Relaxed surfaces of TiVC2 (R-3m)

Miller indices refer to the conventional cell with roughly a = 3.0 Å, c = 14.7 Å. A slab's termination, or an adsorbate's site, needn't be the most stable one. Unless it was free, the lattice is the bulk crystal's, which may come from another functional.

A (10-14) slab with H added as an adsorbate (C16HTi8V8), relaxed in RPBE with the first 16 atoms held:
33
Lattice="6.0237 0 0 0 6.0361 0 0 0 21.1479" pbc="T T F"
C 0 3.093 6.073
C 3.012 3.093 6.073
C 0 6.01 6.091
C 3.012 6.01 6.091
Ti 1.506 1.524 6.186
Ti 4.518 1.524 6.186
V 1.506 4.554 6.283
V 4.518 4.554 6.283
C 1.506 4.571 8.211
C 4.518 4.571 8.211
V 0 0.042 8.301
V 3.012 0.042 8.301
C 1.506 1.49 8.259
C 4.518 1.49 8.259
Ti 0 3.006 8.293
Ti 3.012 3.006 8.293
V 1.506 1.48 10.337
V 4.518 1.489 10.335
Ti 4.518 4.563 10.343
C 0.003 0.032 10.384
C 3.009 0.032 10.384
C 0.001 2.996 10.433
C 3.011 2.996 10.433
Ti 1.506 4.555 10.356
V 3.051 2.973 12.342
V 5.985 2.973 12.342
Ti 3.032 0.027 12.436
Ti 6.004 0.027 12.436
C 1.506 1.544 12.556
C 4.518 1.549 12.57
C 4.518 4.455 12.569
C 1.506 4.473 12.667
H 1.506 4.622 13.782

A (10-14) slab with S added as an adsorbate (C16STi8V8), relaxed in RPBE with the first 16 atoms held:
33
Lattice="6.0237 0 0 0 6.0361 0 0 0 21.1479" pbc="T T F"
C 0 3.093 6.073
C 3.012 3.093 6.073
C 0 6.01 6.091
C 3.012 6.01 6.091
Ti 1.506 1.524 6.186
Ti 4.518 1.524 6.186
V 1.506 4.554 6.283
V 4.518 4.554 6.283
C 1.506 4.571 8.211
C 4.518 4.571 8.211
V 0 0.042 8.301
V 3.012 0.042 8.301
C 1.506 1.49 8.259
C 4.518 1.49 8.259
Ti 0 3.006 8.293
Ti 3.012 3.006 8.293
V 1.506 1.472 10.349
V 4.518 1.486 10.324
C 0.002 0.031 10.403
C 3.01 0.031 10.403
C 3.016 2.989 10.422
C 6.02 2.989 10.422
Ti 1.506 4.56 10.397
Ti 4.518 4.566 10.353
V 3.062 2.95 12.332
V 5.973 2.95 12.332
Ti 3.015 0.004 12.513
Ti 6.02 0.004 12.513
C 1.506 1.556 12.501
C 4.518 1.527 12.583
C 1.506 4.424 12.595
C 4.518 4.425 12.555
S 1.506 4.987 14.291

A (10-14) slab with S added as an adsorbate (C16STi8V8), relaxed in RPBE with the first 16 atoms held:
33
Lattice="6.0237 0 0 0 6.0361 0 0 0 21.1479" pbc="T T F"
C 0 3.093 6.073
C 3.012 3.093 6.073
C 0 6.01 6.091
C 3.012 6.01 6.091
Ti 1.506 1.524 6.186
Ti 4.518 1.524 6.186
V 1.506 4.554 6.283
V 4.518 4.554 6.283
C 1.506 4.571 8.211
C 4.518 4.571 8.211
V 0 0.042 8.301
V 3.012 0.042 8.301
C 1.506 1.49 8.259
C 4.518 1.49 8.259
Ti 0 3.006 8.293
Ti 3.012 3.006 8.293
V 1.527 1.482 10.35
V 4.511 1.487 10.319
C 0.004 0.029 10.387
C 3.01 0.03 10.401
C -0.001 2.983 10.422
C 3.014 2.987 10.432
Ti 1.518 4.543 10.392
Ti 4.511 4.548 10.354
V 5.967 2.956 12.333
Ti 5.994 0.019 12.441
V 3.053 2.974 12.397
Ti 3.014 0.009 12.51
C 1.486 1.535 12.537
C 4.541 4.441 12.53
C 4.506 1.537 12.591
C 1.469 4.455 12.57
S 2.013 4.452 14.258

A (10-14) slab with S added as an adsorbate (C16STi8V8), relaxed in RPBE with the first 16 atoms held:
33
Lattice="6.0237 0 0 0 6.0361 0 0 0 21.1479" pbc="T T F"
C 0 3.093 6.073
C 3.012 3.093 6.073
C 0 6.01 6.091
C 3.012 6.01 6.091
Ti 1.506 1.524 6.186
Ti 4.518 1.524 6.186
V 1.506 4.554 6.283
V 4.518 4.554 6.283
C 1.506 4.571 8.211
C 4.518 4.571 8.211
V 0 0.042 8.301
V 3.012 0.042 8.301
C 1.506 1.49 8.259
C 4.518 1.49 8.259
Ti 0 3.006 8.293
Ti 3.012 3.006 8.293
V 4.517 1.491 10.316
C 0.001 0.029 10.388
C 3.011 0.029 10.391
V 1.507 1.487 10.357
C 3.014 2.986 10.432
C 6.022 2.986 10.433
Ti 1.506 4.532 10.39
Ti 4.517 4.536 10.356
Ti 5.997 0.028 12.445
V 3.05 2.975 12.394
V 5.988 2.975 12.391
Ti 3.034 0.024 12.451
C 1.504 1.526 12.515
C 1.503 4.487 12.53
C 4.516 1.551 12.598
C 4.518 4.466 12.557
S 1.529 4.06 14.239
